Relaxed point defects in Hg2CdSeS2 (Imm2)

Each is one defect in a periodic cell, named by the atoms that it adds and removes. Nearby atoms may have rearranged, and its site needn't be the most stable one. Unless it was free, the lattice is the bulk crystal's, which may come from another functional.

One S vacancy (Cd8Hg16S15Se8, charge +2), relaxed in r2SCAN:
47
Lattice="8.4895 0 -5.9846 -8.4895 0 -5.9846 0 12.7205 0" pbc="T T T"
Hg -0.009 8.493 -11.922
Se -0.004 6.313 -10.379
S 0.007 10.563 -10.398
Hg -2.174 10.468 -9.03
Hg 2.189 10.455 -9.033
Cd -2.158 6.37 -8.847
Cd 2.148 6.364 -8.848
Hg -2.706 2.187 -8.6
Hg 2.707 2.158 -8.597
Se -6.274 0.005 -7.49
Se 6.304 0.017 -7.459
S -6.307 4.229 -7.468
S 6.289 4.24 -7.488
Se -2.108 12.662 -7.465
S -2.151 4.275 -7.403
S 2.135 4.261 -7.418
S -2.087 8.482 -7.448
S 2.08 8.477 -7.446
Se 2.131 12.644 -7.449
Hg -4.259 8.582 -6.132
Hg 4.25 8.56 -6.129
Hg -0.003 4.211 -5.988
Cd 0.005 0.003 -5.892
Hg -4.262 4.305 -5.858
Hg 4.24 4.289 -5.877
Hg -0.008 8.564 -5.944
Cd -4.209 12.666 -5.83
Cd 4.227 12.655 -5.811
S -4.182 2.124 -4.506
S -0.003 2.127 -4.519
S 4.179 2.122 -4.503
Se -4.269 6.477 -4.451
Se 4.262 6.456 -4.454
S -4.225 10.55 -4.481
S 4.239 10.531 -4.478
S 0 10.631 -4.459
Se 0.002 6.359 -4.448
Hg -2.03 2.182 -3.024
Hg 2.02 2.193 -3.025
Hg -2.125 10.521 -3.033
Hg 2.129 10.49 -3.048
Cd -2.146 6.391 -2.923
Cd 2.145 6.373 -2.915
S -2.081 8.488 -1.48
S 2.074 8.476 -1.476
Hg -0.017 4.681 -0.426
Cd 0.025 12.176 -0.299

One S vacancy (Cd8Hg16S15Se8, charge -2), relaxed in r2SCAN:
47
Lattice="8.4895 0 -5.9846 -8.4895 0 -5.9846 0 12.7205 0" pbc="T T T"
Cd 0.221 12.639 -11.804
Hg -0.281 3.783 -11.443
Se -0.033 6.381 -10.398
S 0.09 10.536 -10.385
Hg 1.446 1.586 -9.955
Hg -1.836 2.688 -9.508
Hg -2.048 10.71 -8.872
Cd 2.085 6.327 -8.81
Cd -2.165 6.42 -8.827
Hg 2.203 10.636 -8.839
S 2.016 4.062 -7.679
Se -1.982 0.312 -7.635
Se 2.233 0.14 -7.457
S -6.336 8.491 -7.461
Se -6.223 12.697 -7.494
S -2.2 4.298 -7.402
S 6.342 4.274 -7.409
S 2.17 8.478 -7.413
S 6.365 8.502 -7.441
S -2.131 8.563 -7.425
Se 6.526 0.101 -7.316
S -6.621 4.195 -7.216
Hg 4.059 4.009 -6.222
Hg 0.046 4.146 -6.105
Cd 0.071 0.027 -5.958
Cd -4.03 0.076 -5.956
Hg -4.336 4.046 -5.981
Hg -8.467 8.505 -5.989
Hg 0.014 8.509 -5.97
Hg 4.272 8.424 -5.866
Hg -4.248 8.567 -5.893
Cd 4.295 0.026 -5.83
S 0.013 2.128 -4.466
S -0.001 10.634 -4.479
S 4.341 10.58 -4.458
S -4.168 10.688 -4.453
S -4.253 2.067 -4.403
S 4.187 2.158 -4.425
Se 4.177 6.207 -4.413
Se -4.279 6.339 -4.445
Se 0.005 6.32 -4.428
Hg 2.164 10.538 -3.079
Hg -2.135 2.301 -3.044
Hg 2.091 2.3 -2.938
Cd -2.148 6.358 -2.873
Hg -2.089 10.646 -2.901
Cd 2.082 6.265 -2.755

One S vacancy (Cd8Hg16S15Se8, charge -1, atomic moments summing to 0.6 μB), relaxed in r2SCAN:
47
Lattice="8.4895 0 -5.9846 -8.4895 0 -5.9846 0 12.7205 0" pbc="T T T"
Cd 0.181 12.622 -11.833
Hg -0.188 3.693 -11.426
Se -0.026 6.303 -10.427
S 0.069 10.559 -10.391
Hg 1.416 1.889 -9.757
Hg -1.869 2.518 -9.381
Cd -2.159 6.423 -8.857
Hg 2.215 10.605 -8.866
Hg -2.105 10.674 -8.94
Cd 2.106 6.331 -8.847
S 2.042 4.077 -7.669
Se 2.159 0.18 -7.565
Se -2.015 0.257 -7.625
Se -6.251 0.021 -7.457
S -2.128 8.559 -7.453
S -2.135 4.281 -7.45
S -6.33 8.481 -7.433
S 2.153 8.475 -7.438
S 6.361 8.497 -7.427
Se 6.491 0.082 -7.343
S 6.427 4.211 -7.327
S -6.565 4.191 -7.24
Hg 4.089 4.072 -6.205
Hg 0.083 4.169 -6.063
Cd 0.058 0.039 -5.959
Hg -4.277 4.074 -6.023
Hg -8.475 8.483 -5.981
Hg 0.007 8.526 -5.973
Cd -4.061 0.082 -5.923
Cd 4.243 0.06 -5.908
Hg -4.216 8.535 -5.892
Hg 4.248 8.462 -5.88
S -0.002 2.131 -4.466
S 4.222 2.161 -4.457
S 0.014 10.649 -4.485
S 4.267 10.632 -4.489
S -4.17 10.672 -4.462
S -4.3 2.103 -4.414
Se 4.176 6.239 -4.429
Se -4.22 6.315 -4.425
Se 0.001 6.336 -4.426
Hg -2.167 2.271 -3.026
Hg 2.095 2.302 -2.964
Hg 2.146 10.525 -3.02
Hg -2.082 10.606 -2.932
Cd -2.109 6.318 -2.802
Cd 2.083 6.274 -2.765

One Se vacancy (Cd8Hg16S16Se7, charge +2), relaxed in r2SCAN:
47
Lattice="8.4895 0 -5.9846 -8.4895 0 -5.9846 0 12.7205 0" pbc="T T T"
Cd 0 -0.001 -11.784
S -0.001 2.161 -10.417
S -0.004 10.556 -10.421
Hg -2.17 2.148 -9.008
Hg 2.163 2.139 -9.005
Hg -2.169 10.581 -9.005
Hg 2.16 10.576 -9.01
Cd -2.59 6.366 -8.511
Cd 2.595 6.355 -8.515
Se -2.087 0.003 -7.457
S -6.316 4.246 -7.492
S 6.335 4.255 -7.471
S -6.336 8.462 -7.472
S 6.314 8.472 -7.49
Se 2.091 12.718 -7.454
Se 6.398 0.002 -7.425
S -2.102 4.192 -7.447
S 2.117 4.185 -7.441
S -2.118 8.536 -7.439
S 2.099 8.528 -7.45
Se -6.394 12.715 -7.423
Hg -4.23 4.09 -5.966
Hg 4.242 4.082 -5.957
Hg 0.005 4.161 -5.961
Hg -4.249 8.64 -5.957
Hg -0.008 8.559 -5.959
Hg 4.22 8.627 -5.965
Cd -4.231 0.006 -5.935
Cd 0 0 -5.851
Cd 4.235 12.711 -5.936
S -4.236 2.084 -4.46
S -0.005 2.121 -4.453
S 4.236 2.07 -4.462
Se -4.252 6.361 -4.518
Se 0.001 6.359 -4.493
Se 4.258 6.359 -4.514
S -4.239 10.649 -4.46
S 0.003 10.6 -4.452
S 4.234 10.634 -4.461
Hg -2.131 2.148 -3.017
Hg 2.121 2.126 -3.029
Hg -2.126 10.588 -3.029
Hg 2.126 10.571 -3.017
Cd -2.101 6.356 -2.941
Cd 2.102 6.362 -2.944
Hg 0.02 3.709 -0.39
Hg -0.02 9.005 -0.391

One Se vacancy (Cd8Hg16S16Se7, charge -2), relaxed in r2SCAN:
47
Lattice="8.4895 0 -5.9846 -8.4895 0 -5.9846 0 12.7205 0" pbc="T T T"
Cd 0 0.005 -11.896
Hg 0.74 4.985 -10.985
Hg -0.735 7.745 -11.001
S 0.057 2.182 -10.594
S -0.062 10.548 -10.594
Hg 2.097 2.108 -9.097
Hg -1.997 2.177 -9.14
Hg 1.988 10.544 -9.14
Hg -2.108 10.618 -9.103
Cd 2.209 6.222 -8.974
Cd -2.198 6.504 -8.982
S -2.03 4.336 -7.633
S 2.035 8.39 -7.628
Se -2.138 0.049 -7.478
S 2.186 4.154 -7.465
S -2.186 8.569 -7.47
Se 2.14 12.672 -7.479
S -6.399 4.234 -7.435
S 6.4 8.484 -7.444
Hg -4.197 4.205 -6.165
Hg 4.205 8.514 -6.157
Hg 4.416 4.142 -6.123
Hg -4.412 8.572 -6.118
Hg 0.024 4.191 -6.037
Hg -0.029 8.523 -6.041
Cd -4.27 0.027 -5.89
Cd 0.001 12.717 -5.908
Cd 4.267 12.691 -5.883
S -0.017 2.126 -4.503
S 4.259 2.115 -4.494
S -4.18 2.177 -4.509
Se 4.13 6.341 -4.529
Se -4.121 6.372 -4.529
Se 0.004 6.358 -4.479
S 4.168 10.54 -4.501
S -4.267 10.605 -4.5
S 0.01 10.587 -4.503
Hg 2.12 2.261 -3.023
Hg -2.136 10.462 -3.025
Hg -2.117 2.327 -2.912
Hg 2.093 10.384 -2.902
Cd -2.093 6.338 -2.814
Cd 2.1 6.372 -2.818
Se -2.127 0.001 -1.527
Se 2.125 12.716 -1.53
S -1.879 4.284 -1.351
S 1.887 8.42 -1.347

One Se vacancy (Cd8Hg16S16Se7, charge -1, atomic moments summing to 0.6 μB), loosely relaxed in r2SCAN:
47
Lattice="8.4895 0 -5.9846 -8.4895 0 -5.9846 0 12.7205 0" pbc="T T T"
Cd -0.002 0.001 -11.861
Hg -0.38 7.764 -11.253
Hg 0.388 4.973 -11.227
S 0.052 2.25 -10.595
S -0.055 10.475 -10.591
Hg -2.031 2.186 -9.158
Hg 2.107 2.09 -9.11
Hg 2.026 10.532 -9.149
Hg -2.116 10.633 -9.111
Cd 2.227 6.231 -8.966
Cd -2.202 6.485 -8.983
S -2.024 4.327 -7.628
S 2.029 8.394 -7.619
Se -2.127 0.053 -7.497
S 2.128 4.174 -7.512
S -2.126 8.539 -7.524
Se -6.354 12.698 -7.453
Se 2.128 12.668 -7.497
Se 6.35 0.021 -7.45
S -6.413 4.277 -7.383
S 6.41 8.448 -7.394
S 6.571 4.293 -7.323
S -6.568 8.417 -7.32
Hg -4.173 4.155 -6.167
Hg 4.179 8.562 -6.155
Hg 4.352 4.113 -6.134
Hg -4.348 8.602 -6.135
Hg 0.008 4.198 -6.003
Hg -0.016 8.517 -6.007
Cd -4.225 0.008 -5.861
Cd 0 -0.001 -5.907
Cd 4.221 12.71 -5.852
Se -4.183 6.362 -4.558
Se 4.194 6.352 -4.552
S -0.005 2.126 -4.485
S 4.206 2.137 -4.465
S -4.162 2.169 -4.491
S 4.153 10.548 -4.482
S -4.216 10.582 -4.474
S -0.004 10.59 -4.488
Se 0.002 6.359 -4.443
Hg 2.078 2.234 -2.927
Hg -2.087 2.315 -2.905
Hg 2.063 10.402 -2.9
Hg -2.097 10.492 -2.932
Cd -2.144 6.333 -2.833
Cd 2.148 6.382 -2.836

One Hg vacancy (Cd8Hg15S16Se8, charge -2), relaxed in r2SCAN:
47
Lattice="8.4895 0 -5.9846 -8.4895 0 -5.9846 0 12.7205 0" pbc="T T T"
Cd -0.002 0.081 -11.822
Hg -0.005 8.359 -11.792
S 0.002 2.275 -10.604
Se -0.004 6.082 -10.572
S 0 10.603 -10.479
Hg -1.986 2.214 -9.103
Hg 1.992 2.217 -9.105
Hg -2.109 10.558 -8.982
Hg 2.109 10.562 -8.981
Cd -2.022 6.352 -8.933
Cd 2.013 6.352 -8.935
Se -6.376 0.035 -7.464
Se 6.378 0.033 -7.468
S -2.13 4.235 -7.458
S 2.129 4.235 -7.459
S -2.132 8.472 -7.468
S 2.124 8.472 -7.47
Se -2.132 0.032 -7.45
Se 2.134 0.033 -7.449
S -6.406 8.475 -7.448
S 6.398 8.478 -7.446
S -6.537 4.252 -7.339
S 6.545 4.261 -7.332
Hg -4.356 4.169 -6.122
Hg 4.354 4.166 -6.13
Hg -0.002 4.148 -6.002
Hg -4.284 8.487 -5.994
Hg -0.005 8.511 -5.992
Hg 4.268 8.487 -5.993
Cd -4.266 0.023 -5.866
Cd 0 0.012 -5.873
Cd 4.268 0.02 -5.867
S -4.241 2.143 -4.46
S 4.247 2.142 -4.463
S -4.242 10.591 -4.473
S 0.001 10.594 -4.469
S 4.242 10.59 -4.472
S 0 2.109 -4.438
Se -4.243 6.33 -4.434
Se 4.242 6.329 -4.437
Se -0.001 6.351 -4.433
Hg 2.158 2.362 -2.958
Hg -2.125 10.542 -2.968
Hg 2.124 10.545 -2.964
Hg -2.156 2.369 -2.948
Cd -2.135 6.286 -2.819
Cd 2.134 6.281 -2.82

One Cd vacancy (Cd7Hg16S16Se8, charge -2), relaxed in r2SCAN:
47
Lattice="8.4895 0 -5.9846 -8.4895 0 -5.9846 0 12.7205 0" pbc="T T T"
Hg 0.004 4.062 -11.922
Hg -0.031 8.652 -11.917
S 0 1.949 -10.579
S 0.003 10.77 -10.58
Se 0.001 6.356 -10.471
Hg -1.99 2.167 -9.071
Hg 1.985 2.166 -9.067
Hg 1.988 10.547 -9.069
Hg -1.983 10.558 -9.067
Cd -2.113 6.359 -8.866
Cd 2.116 6.361 -8.868
S -2.129 4.223 -7.463
S 2.131 4.223 -7.465
S -2.135 8.499 -7.466
S 2.126 8.495 -7.462
Se -2.155 0.001 -7.435
Se 2.162 12.716 -7.441
Se 6.647 0.003 -7.251
Se -6.639 12.717 -7.25
Cd -4.366 0.001 -5.956
Hg -4.281 4.136 -6.003
Hg 0 4.129 -5.985
Hg 4.283 4.137 -6.011
Hg -4.29 8.585 -6.007
Hg -0.01 8.586 -5.987
Hg 4.274 8.585 -6
Cd 4.369 12.715 -5.958
Cd 0.005 -0.001 -5.88
S 4.255 2.101 -4.455
Se -4.24 6.361 -4.468
Se 0.002 6.359 -4.468
Se 4.244 6.358 -4.466
S -4.251 10.62 -4.452
S -4.251 2.1 -4.45
S 0.006 2.112 -4.437
S 0.001 10.605 -4.439
S 4.252 10.619 -4.447
Hg -2.162 1.976 -2.932
Hg 2.181 1.972 -2.92
Cd -2.118 6.356 -2.868
Cd 2.121 6.363 -2.866
Hg 2.164 10.733 -2.919
Hg -2.169 10.752 -2.928
S -2.104 4.211 -1.503
S 2.111 4.213 -1.504
S -2.117 8.507 -1.508
S 2.098 8.505 -1.495

One Cd vacancy (Cd7Hg16S16Se8, charge -1, atomic moments summing to 0.7 μB), relaxed in r2SCAN:
47
Lattice="8.4895 0 -5.9846 -8.4895 0 -5.9846 0 12.7205 0" pbc="T T T"
Hg -0.007 4.089 -11.952
Hg -0.011 8.627 -11.95
S 0 1.996 -10.572
S 0.002 10.725 -10.575
Se 0.001 6.359 -10.472
Hg -1.988 2.176 -9.062
Hg 1.991 2.162 -9.053
Hg 1.985 10.542 -9.059
Hg -1.99 10.56 -9.054
Cd -2.115 6.359 -8.868
Cd 2.116 6.359 -8.868
S -2.129 4.226 -7.463
S 2.127 4.221 -7.466
S -2.13 8.499 -7.468
S 2.125 8.492 -7.462
Se -2.159 0.005 -7.44
Se 2.168 12.713 -7.441
Se -6.632 0.008 -7.25
Se 6.646 12.71 -7.246
Hg -4.275 4.142 -6.004
Hg -0.001 4.137 -5.986
Hg 4.275 4.141 -6.011
Hg -4.281 8.58 -6.009
Hg -0.007 8.579 -5.987
Hg 4.269 8.577 -6.002
Cd 4.362 0.005 -5.934
Cd -4.353 12.711 -5.931
Cd 0.005 12.719 -5.881
Se -4.244 6.363 -4.47
Se 0.001 6.359 -4.464
Se 4.245 6.355 -4.469
S -4.257 2.105 -4.45
S -0.009 2.115 -4.439
S 4.252 2.107 -4.443
S -4.25 10.61 -4.441
S 0.012 10.601 -4.44
S 4.258 10.614 -4.449
Hg -2.173 1.969 -2.927
Hg 2.157 1.991 -2.943
Cd -2.124 6.363 -2.874
Cd 2.124 6.356 -2.873
Hg -2.153 10.734 -2.944
Hg 2.171 10.743 -2.922
S -2.115 4.212 -1.509
S 2.112 4.208 -1.5
S -2.117 8.51 -1.502
S 2.11 8.505 -1.505

One interstitial S atom (Cd8Hg16S17Se8, charge -2), loosely relaxed in r2SCAN:
49
Lattice="8.4895 0 -5.9846 -8.4895 0 -5.9846 0 12.7205 0" pbc="T T T"
Cd 0.064 12.711 -11.765
S -0.209 2.282 -10.486
Se 0.053 6.355 -10.477
S -0.235 10.428 -10.485
S 2.121 12.712 -10.268
Cd -2.112 6.363 -9.018
Hg 2.131 2.047 -8.875
Hg -2.125 2.2 -8.9
Cd 2.124 6.359 -8.87
Hg -2.149 10.503 -8.892
Hg 2.106 10.661 -8.878
S 2.132 4.181 -7.527
S -2.115 4.34 -7.493
S -2.137 8.373 -7.478
S 2.115 8.536 -7.525
Se 6.436 0.001 -7.4
Se -2.183 12.718 -7.397
Se 2.134 0 -6.909
Hg -0.01 4.155 -6.07
Hg 4.272 4.163 -6.068
Hg -0.032 8.56 -6.064
Hg 4.255 8.563 -6.069
Hg -4.237 4.184 -6.045
Hg -4.283 8.531 -6.043
Cd -4.308 0.002 -5.783
Cd 4.393 0.005 -5.704
Cd -0.132 12.716 -5.712
S -0.037 2.205 -4.453
S -4.015 2.28 -4.494
Se -4.293 6.356 -4.492
Se 0.047 6.356 -4.526
Se 4.205 6.363 -4.523
S -4.027 10.436 -4.503
S 4.281 10.514 -4.453
S 4.294 2.212 -4.45
S -0.043 10.511 -4.449
Hg 2.126 2.149 -3.122
Hg 2.119 10.566 -3.112
Cd -2.127 6.354 -3.039
Hg -2.099 2.217 -2.907
Cd 2.124 6.357 -2.893
Hg -2.116 10.517 -2.915
Se 2.124 0.002 -1.667
S 2.141 4.229 -1.534
S -2.105 4.346 -1.497
S -2.131 8.376 -1.513
S 2.109 8.484 -1.532
Hg 0.039 4.183 -0.064
Hg -0.011 8.522 -0.066

One interstitial S atom (Cd8Hg16S17Se8, charge -1, atomic moments summing to 0.7 μB), loosely relaxed in r2SCAN:
49
Lattice="8.4895 0 -5.9846 -8.4895 0 -5.9846 0 12.7205 0" pbc="T T T"
Cd 0.032 -0.001 -11.711
S -0.193 2.298 -10.482
Se 0.047 6.354 -10.465
S -0.212 10.421 -10.487
S 2.121 12.713 -10.125
Hg -2.176 2.202 -8.952
Hg 2.121 2.254 -8.983
Cd -2.103 6.361 -8.98
Hg 2.1 10.463 -8.981
Cd 2.126 6.36 -8.872
Hg -2.184 10.5 -8.945
S 2.132 4.228 -7.472
S -2.104 4.305 -7.499
S -2.119 8.406 -7.486
S 2.114 8.493 -7.472
Se -2.215 12.716 -7.436
Se 2.129 0.007 -7.108
Hg -4.213 4.214 -6.053
Hg -4.253 8.506 -6.061
Hg -0.028 4.145 -6.026
Hg 4.287 4.146 -6.016
Hg -0.047 8.57 -6.014
Hg 4.271 8.574 -6.024
Cd -0.141 0 -5.834
Cd 4.4 12.716 -5.835
Cd -4.266 12.714 -5.72
S 0.021 2.143 -4.468
S 4.232 2.139 -4.469
S -4.04 2.29 -4.491
Se -4.285 6.36 -4.484
Se 0.023 6.354 -4.509
Se 4.229 6.362 -4.51
S -4.048 10.42 -4.493
S 0.019 10.578 -4.469
S 4.225 10.576 -4.469
Hg -2.061 2.22 -2.96
Hg 2.124 2.161 -3.013
Cd -2.139 6.355 -2.997
Hg -2.067 10.512 -2.966
Hg 2.12 10.554 -3.009
Cd 2.126 6.358 -2.917
Se -2.016 0.001 -1.454
S 2.141 4.249 -1.514
S -2.123 4.312 -1.501
S -2.141 8.409 -1.515
S 2.111 8.466 -1.513
Se 2.131 12.719 -1.51
Hg 0.012 4.215 -0.082
Hg -0.031 8.491 -0.074

One interstitial Se atom (Cd8Hg16S16Se9, charge -2), loosely relaxed in r2SCAN:
49
Lattice="8.4895 0 -5.9846 -8.4895 0 -5.9846 0 12.7205 0" pbc="T T T"
Hg 0.033 4.251 -11.943
Hg -0.042 8.531 -11.786
S 0.03 2.112 -10.501
S -0.095 10.687 -10.437
Se 0.144 6.355 -10.339
Hg -2.144 2.106 -9.15
Hg 2.205 2.224 -9.102
Cd -2.07 6.344 -8.858
Hg 2.053 10.427 -8.937
Hg -2.171 10.47 -8.95
Cd 2.325 6.479 -8.721
Se 4.559 7.756 -7.98
Se 2.162 0.053 -7.555
S -2.01 4.138 -7.597
Se -2.187 0.014 -7.504
S 2.186 4.214 -7.514
S -2.243 8.453 -7.458
Se 6.254 12.672 -7.463
S -6.168 8.439 -7.377
S 1.553 8.6 -7.35
Hg -4.237 4.096 -6.355
Cd 0.024 0.14 -6.063
Hg 0.065 4.269 -6.062
Cd 8.411 0.013 -5.961
Hg 4.282 4.4 -6.022
Hg 4.115 8.951 -5.871
Cd -4.292 12.656 -5.898
Cd 4.178 0.059 -5.844
Hg -4.233 8.303 -5.803
Hg -0.337 8.899 -5.785
S -4.216 2.111 -4.6
Se -4.118 5.995 -4.615
Se 0.068 6.397 -4.591
S -0.05 2.181 -4.541
S 4.191 2.214 -4.519
S -4.353 10.57 -4.479
Se 4.288 6.439 -4.395
S -0.183 10.978 -4.445
S 4.068 10.761 -4.278
Hg -2.163 2.11 -3.057
Hg 2.05 2.092 -3.093
Cd 2.125 6.405 -2.898
Hg 1.73 10.376 -2.898
Cd -1.901 6.306 -2.814
Hg -2.469 10.273 -2.784
S -0.734 8.644 -2.144
S 2.037 4.187 -1.597
S -2.063 4.137 -1.464
Se 2.075 12.696 -1.486

One interstitial Hg atom (Cd8Hg17S16Se8, charge +2), relaxed in r2SCAN:
49
Lattice="8.4895 0 -5.9846 -8.4895 0 -5.9846 0 12.7205 0" pbc="T T T"
S -0.036 2.143 -10.574
S -0.185 10.611 -10.649
Se 0.02 6.358 -10.522
Hg 2.102 2.447 -9.325
Hg -2.11 2.349 -9.107
Cd 2.125 6.367 -8.98
Cd -2.062 6.308 -8.938
Hg -2.285 10.623 -8.805
Se -1.989 0.138 -7.56
S -2.03 8.456 -7.569
Se 6.248 0.123 -7.544
S 2.125 4.24 -7.544
S -2.081 4.26 -7.464
S 6.323 4.264 -7.462
Hg 2.096 10.532 -7.524
Se 2.116 0.258 -7.396
S 2.116 8.21 -7.186
Hg -4.174 8.383 -6.212
Cd -4.135 0.108 -6.078
Hg 0.044 4.138 -6.066
Hg 4.201 4.138 -6.057
Hg -4.234 4.196 -6.095
Cd -0.039 0.077 -5.793
Cd 4.274 0.064 -5.807
Hg -0.211 8.424 -5.8
Hg 4.443 8.414 -5.829
S -3.976 10.607 -4.734
S -4.224 2.136 -4.565
Se -4.251 6.367 -4.532
Hg -6.324 10.627 -4.53
S -0.023 10.609 -4.497
S 4.279 10.601 -4.504
S 0 2.184 -4.438
S 4.231 2.171 -4.448
Se -0.015 6.244 -4.417
Se 4.259 6.251 -4.419
Hg -2.151 2.332 -3.098
Hg 2.13 10.562 -3.079
Hg 2.116 2.211 -3
Cd -2.175 6.321 -2.937
Cd 2.121 6.384 -2.898
Hg -2 10.615 -2.848
S -2.187 8.464 -1.566
Se 2.124 0 -1.513
S 2.134 4.264 -1.508
S 2.117 8.52 -1.531
Hg -0.066 8.426 -0.168
Cd -0.101 0.075 -0.071
Hg 0 4.205 -0.141

One interstitial Cd atom (Cd9Hg16S16Se8, charge +2), relaxed in r2SCAN:
49
Lattice="8.4895 0 -5.9846 -8.4895 0 -5.9846 0 12.7205 0" pbc="T T T"
Cd -0.094 0.107 -11.864
S -0.015 2.167 -10.435
Se 0.027 6.303 -10.423
S -0.01 10.615 -10.439
Hg 2.113 2.326 -9.064
Hg -2.128 2.269 -8.997
Cd -2.106 6.344 -8.884
Cd 2.13 6.369 -8.853
Hg -2.343 10.623 -8.842
Hg 2.074 10.606 -8.657
Se -6.357 0.002 -7.456
Se -2.067 0.078 -7.456
Se 6.319 0.069 -7.465
S -2.033 8.497 -7.519
S 6.286 8.492 -7.514
Se 2.126 0.157 -7.449
S -6.358 4.239 -7.404
S -2.082 4.267 -7.438
S 2.129 4.267 -7.433
S 6.34 4.267 -7.432
S -6.367 8.503 -7.429
S 2.122 8.454 -7.421
Hg -4.185 4.156 -6.039
Hg 0.026 4.18 -5.984
Hg 4.23 4.179 -5.98
Hg 0.012 8.471 -5.957
Hg 4.231 8.47 -5.965
Cd 0.034 0.045 -5.866
Cd 4.222 0.031 -5.872
Cd -4.139 0.099 -5.858
Hg -3.96 8.407 -5.922
Hg 8.217 8.396 -5.925
Cd -6.361 10.528 -5.873
S -0.02 10.606 -4.53
S 4.267 10.598 -4.527
S -0.018 2.135 -4.438
S 4.254 2.125 -4.444
S -4.238 2.172 -4.448
Se -4.256 6.308 -4.441
Se 0.014 6.344 -4.414
Se 4.244 6.346 -4.416
S -4.238 10.615 -4.439
Hg 2.121 10.476 -3.185
Hg 2.118 2.407 -3.135
Hg -2.137 2.269 -3.004
Cd -2.127 6.34 -2.897
Cd 2.129 6.324 -2.857
Hg -1.918 10.605 -2.874
Hg -0.039 4.154 -0.056

S in place of one Hg atom (Cd8Hg15S17Se8, charge +2), relaxed in r2SCAN:
48
Lattice="8.4895 0 -5.9846 -8.4895 0 -5.9846 0 12.7205 0" pbc="T T T"
S 0.385 2.428 -10.828
Se -0.045 6.339 -10.5
S 0.02 10.672 -10.45
Hg -2.145 10.483 -9.088
Hg 2.147 10.501 -9.005
Cd -2.171 6.363 -8.923
Cd 2.026 6.403 -8.897
Hg 2.493 2.209 -8.808
Hg -2.657 2.241 -8.7
Se 2.115 -0.001 -7.472
S 2.066 4.276 -7.484
S 6.261 4.308 -7.458
S -2.092 8.479 -7.504
Se -6.259 12.622 -7.468
Se -2.068 12.707 -7.548
S -2.127 4.293 -7.427
S -6.422 8.465 -7.428
S 2.087 8.489 -7.449
S 6.326 8.497 -7.407
Se 6.363 12.7 -7.443
S -6.41 4.071 -7.228
S -8.101 3.997 -6.067
Hg -4.227 8.637 -6.137
Hg 0.04 4.189 -5.955
Hg 4.215 4.369 -6.031
Hg 4.191 8.491 -5.987
Hg -0.012 8.558 -5.984
Hg 8.443 8.591 -5.966
Cd -0.013 0.032 -5.903
Cd -4.128 12.668 -5.89
Cd 4.245 12.676 -5.88
Hg -3.962 4.283 -5.64
S 4.182 2.173 -4.564
S -4.13 2.073 -4.489
S -0.087 2.133 -4.461
S -4.236 10.584 -4.474
S -0.041 10.631 -4.485
S 4.209 10.573 -4.476
Se -0.072 6.363 -4.443
Se -4.313 6.517 -4.45
Se 4.089 6.359 -4.33
Hg 2.057 1.783 -3.254
Hg 2.07 10.41 -3.085
Hg -2.134 10.486 -3.009
Cd -2.191 6.403 -2.864
Hg -2.1 2.237 -2.815
Cd 1.942 6.313 -2.769
Cd 0.056 12.653 -0.054

S in place of one Hg atom (Cd8Hg15S17Se8, charge +1, atomic moments summing to 0.7 μB), loosely relaxed in r2SCAN:
48
Lattice="8.4895 0 -5.9846 -8.4895 0 -5.9846 0 12.7205 0" pbc="T T T"
Hg -0.094 8.53 -11.813
S 0.525 2.305 -10.867
Se -0.154 6.291 -10.51
S 0.01 10.701 -10.448
Hg -2.154 10.513 -9.08
Hg 2.115 10.529 -8.976
Cd -2.19 6.446 -8.903
Cd 1.895 6.428 -8.934
Hg 2.489 2.245 -8.823
Hg -2.623 2.297 -8.753
Se -2.066 0.035 -7.557
Se 2.124 0.029 -7.45
Se 6.371 0.002 -7.464
S 2.047 4.31 -7.487
S -2.137 8.54 -7.455
Se -6.243 12.566 -7.516
S -6.182 3.908 -7.366
S -2.099 4.328 -7.439
S 6.291 4.393 -7.38
S 2.07 8.492 -7.445
S 6.336 8.53 -7.418
S -7.894 3.799 -6.204
Hg 4.205 4.418 -6.056
Hg -4.302 8.634 -6.123
Hg -0.024 8.526 -5.967
Hg 4.207 8.462 -6.019
Cd -0.016 0.044 -5.89
Hg 0.045 4.16 -5.932
Cd -4.144 12.687 -5.901
Cd 4.266 12.671 -5.879
Hg -3.938 4.304 -5.636
S 4.207 2.181 -4.603
S -4.088 2.079 -4.476
S -4.265 10.604 -4.47
S -0.042 10.629 -4.496
S 4.21 10.554 -4.493
S -0.103 2.127 -4.423
Se -0.093 6.344 -4.412
Se -4.37 6.521 -4.426
Se 4.057 6.38 -4.308
Hg 2.076 1.8 -3.248
Hg 2.071 10.336 -3.094
Hg -2.148 10.512 -3.024
Cd -2.242 6.421 -2.855
Hg -2.123 2.342 -2.73
Cd 1.93 6.244 -2.725
S 2.001 8.426 -1.427
Cd 0.073 12.664 -0.076

S in place of one Hg atom (Cd8Hg15S17Se8, charge +3, atomic moments summing to 0.7 μB), loosely relaxed in r2SCAN:
48
Lattice="8.4895 0 -5.9846 -8.4895 0 -5.9846 0 12.7205 0" pbc="T T T"
Cd 0.035 0.081 -11.931
Se 0.045 6.158 -10.664
S 0.254 2.563 -10.622
S 0.027 10.71 -10.441
Hg -2.164 10.427 -9.118
Cd -2.133 6.254 -8.976
Hg 2.181 10.469 -9.025
Cd 2.098 6.301 -8.901
Hg 2.464 2.163 -8.82
Hg -2.638 2.155 -8.695
S -2.028 8.393 -7.582
Se -2.062 12.634 -7.555
S 2.093 4.235 -7.451
S 6.213 4.319 -7.505
S 2.066 8.426 -7.515
Se 2.106 12.677 -7.486
S -2.116 4.236 -7.442
S -6.359 8.485 -7.423
S 6.286 8.514 -7.393
Se -6.294 12.664 -7.406
Se 6.38 12.705 -7.417
S -6.554 4.218 -7.032
Hg -4.116 8.627 -6.157
Hg 0.029 4.184 -5.953
Hg 4.215 4.324 -5.979
Hg 4.106 8.477 -5.967
Hg -0.001 8.58 -5.994
Cd -0.014 0.013 -5.905
S -8.244 4.135 -5.898
Cd -4.113 12.665 -5.895
Cd 4.232 12.679 -5.898
Hg -3.947 4.274 -5.65
S -4.132 2.07 -4.483
S -0.098 2.124 -4.471
S 4.173 2.151 -4.541
Se -0.04 6.367 -4.462
S -4.218 10.563 -4.499
S -0.024 10.615 -4.475
S 4.2 10.568 -4.496
Se -4.264 6.513 -4.449
Se 4.101 6.342 -4.32
Hg 2.029 1.735 -3.267
Hg 2.09 10.48 -3.06
Hg -2.137 10.522 -3.023
Cd -2.13 6.454 -2.88
Hg -2.105 2.2 -2.832
Cd 1.938 6.342 -2.759
Hg -0.036 8.935 -0.247
